Relaxed structures: TaSF2

Biaxial strain was applied to TaSF2 in the (001) plane. Positive strain is tensile. Indices refer to the conventional cell of the ordered crystal (P4/mmm). The atoms and the rest of the lattice relaxed, so that the only stress is the imposed one.

TaSF2 (P4/mmm), -1% biaxial strain in the (001) plane, relaxed in PBEsol (VASP):
{"group": "P4/mmm", "cell": {"a": 4.01, "c": 4.671}, "sites": [["F", "2e", 0, 0.5, 0.5], ["S", "1c", 0.5, 0.5, 0], ["Ta", "1d", 0.5, 0.5, 0.5]]}

TaSF2 (P4/mmm), +1% biaxial strain in the (001) plane, relaxed in PBEsol (VASP):
{"group": "P4/mmm", "cell": {"a": 4.091, "c": 4.66}, "sites": [["F", "2e", 0, 0.5, 0.5], ["S", "1c", 0.5, 0.5, 0], ["Ta", "1d", 0.5, 0.5, 0.5]]}

TaSF2 (P4/mmm), +2% biaxial strain in the (001) plane, relaxed in PBEsol (VASP):
{"group": "P4/mmm", "cell": {"a": 4.131, "c": 4.655}, "sites": [["F", "2e", 0, 0.5, 0.5], ["S", "1c", 0.5, 0.5, 0], ["Ta", "1d", 0.5, 0.5, 0.5]]}

TaSF2 (P4/mmm), +2% biaxial strain in the (001) plane, other dimensions held, relaxed in PBEsol (VASP):
{"group": "P4/mmm", "cell": {"a": 4.131, "c": 4.666}, "sites": [["F", "2e", 0, 0.5, 0.5], ["S", "1c", 0.5, 0.5, 0], ["Ta", "1d", 0.5, 0.5, 0.5]]}
